Relaxed point defects in Ga2SnZnN4 (Pmn21)

Each is one defect in a periodic cell, named by the atoms that it adds and removes. Nearby atoms may have rearranged, and its site needn't be the most stable one. Unless it was free, the lattice is the bulk crystal's, which may come from another functional.

One N vacancy (Ga16N31Sn8Zn8, charge +1), loosely relaxed in r2SCAN:
63
Lattice="6.5281 5.6907 -5.3284 6.5281 -5.6907 -5.3284 -6.5281 5.6907 -5.3284" pbc="T T T"
N 6.523 4.658 -13.934
Ga 4.893 3.765 -13.303
Ga 8.16 3.764 -13.3
Zn 3.264 6.671 -13.319
N 1.622 3.725 -11.359
N 4.906 3.726 -11.358
N 8.189 3.774 -11.356
N 1.615 9.419 -11.381
N 9.792 1.015 -11.273
N 3.264 6.7 -11.269
N 3.264 1.019 -11.245
N 6.554 1.012 -11.232
Ga 1.618 1.921 -10.658
Ga 4.911 1.921 -10.657
Ga 8.19 1.966 -10.651
Zn 0.006 10.406 -10.653
Zn -0.011 4.684 -10.645
Sn 3.264 4.74 -10.648
Zn 6.54 4.685 -10.644
Ga 1.653 7.621 -10.647
N 1.634 1.943 -8.685
N 4.895 1.943 -8.684
N -1.649 1.962 -8.705
N 8.177 1.962 -8.705
N -1.634 7.634 -8.686
N 1.641 7.653 -8.701
N 3.264 -1.016 -8.595
N 6.533 -1.032 -8.607
N 9.792 -1.013 -8.569
N 0.009 4.658 -8.595
N 3.264 4.674 -8.571
N 6.519 4.659 -8.594
Zn 3.264 0.941 -8.206
Ga 4.896 -1.927 -7.972
Ga 8.163 -1.925 -7.976
Sn -0.025 0.931 -8.005
Sn 6.554 0.931 -8.004
Ga -1.65 3.774 -8.015
Ga 1.637 3.757 -7.991
Ga 4.892 3.757 -7.99
Ga 8.178 3.774 -8.015
Sn 0.026 6.614 -7.975
Zn -3.264 6.652 -7.966
Zn 3.264 6.665 -7.991
N -1.615 3.728 -6.053
N 4.868 -1.917 -6.029
N 1.646 3.701 -6.034
N 4.882 3.7 -6.034
N 6.502 -4.679 -5.903
N -0.033 0.978 -5.923
N 6.561 0.977 -5.923
Sn 3.265 -0.719 -5.39
Sn -3.264 4.729 -5.356
Ga 4.866 -3.726 -5.323
Ga -1.653 1.93 -5.319
Ga 1.466 1.969 -5.26
Ga 5.061 1.967 -5.26
Zn -0.006 4.716 -5.325
Sn 3.264 4.755 -5.309
N 1.634 1.942 -3.358
N -1.641 1.962 -3.372
N 3.264 -0.981 -3.28
Sn -0.026 0.924 -2.645

One N vacancy (Ga16N31Sn8Zn8, charge +2, atomic moments summing to 0.6 μB), loosely relaxed in r2SCAN:
63
Lattice="6.5281 5.6907 -5.3284 6.5281 -5.6907 -5.3284 -6.5281 5.6907 -5.3284" pbc="T T T"
N 6.523 4.654 -13.937
Ga 4.892 3.771 -13.296
Ga 8.157 3.755 -13.318
N 1.626 3.721 -11.359
N 4.905 3.721 -11.358
N 8.155 3.744 -11.37
N 1.619 9.41 -11.377
N 3.265 1.015 -11.258
N 9.793 1.011 -11.274
N 3.265 6.686 -11.279
N 6.544 1.003 -11.233
Ga 1.62 1.92 -10.665
Ga 4.91 1.921 -10.664
Ga 8.178 1.926 -10.645
Zn 0.007 4.68 -10.639
Sn 3.265 4.733 -10.645
Zn 6.524 4.68 -10.638
Ga 1.677 7.609 -10.649
Zn 0.025 10.418 -10.65
N 1.632 1.942 -8.689
N 4.898 1.941 -8.689
N -1.646 1.955 -8.705
N 8.176 1.954 -8.705
N -1.625 7.635 -8.688
N 1.644 7.643 -8.703
N 3.265 -1.024 -8.591
N 6.535 -1.037 -8.608
N 9.793 -1.016 -8.569
N 0.011 4.652 -8.596
N 3.265 4.673 -8.571
N 6.519 4.652 -8.596
Zn 3.265 0.937 -8.295
Ga 4.902 -1.936 -7.99
Ga 8.166 -1.92 -7.968
Sn -0.021 0.924 -8.008
Sn 6.551 0.924 -8.007
Zn 9.793 0.975 -7.994
Ga -1.625 3.758 -8.003
Ga 1.641 3.755 -7.998
Ga 4.888 3.755 -7.998
Ga 8.156 3.758 -8.003
Sn 0.034 6.603 -7.971
Zn -3.263 6.66 -7.985
Zn 3.265 6.658 -7.989
N 4.903 -1.947 -6.041
N -1.617 3.719 -6.048
N 1.639 3.718 -6.042
N 4.891 3.718 -6.042
N 6.514 -4.687 -5.905
N -0.042 0.968 -5.924
N 6.572 0.968 -5.924
Sn -3.263 4.727 -5.363
Ga 4.88 -3.766 -5.317
Sn 3.265 -0.918 -5.34
Ga -1.675 1.918 -5.32
Zn -0.023 4.728 -5.321
Sn 3.265 4.754 -5.305
Ga 1.334 2.058 -5.222
Ga 5.195 2.058 -5.222
N 1.627 1.944 -3.36
N -1.642 1.952 -3.375
N 3.265 -1.002 -3.259
Sn -0.033 0.912 -2.643
